Relaxed structures from a DFT study of the gas-phase silylation GeH4 + Si2H6 → GeH3SiH3 + SiH4

They can include metastable forms and fragments. Learned potentials proposed many of the starting structures.

A free molecule (1 Ge, 6 H and 1 Si atoms, singlet), relaxed in ωB97X-D3(BJ):
8
pbc="F F F"
Si -0.057 0.891 0.791
H 1.19 0.94 1.598
H -1.212 0.69 1.704
H -0.223 2.19 0.086
Ge 0.056 -0.875 -0.776
H -1.228 -0.932 -1.62
H 1.251 -0.679 -1.724
H 0.223 -2.224 -0.058
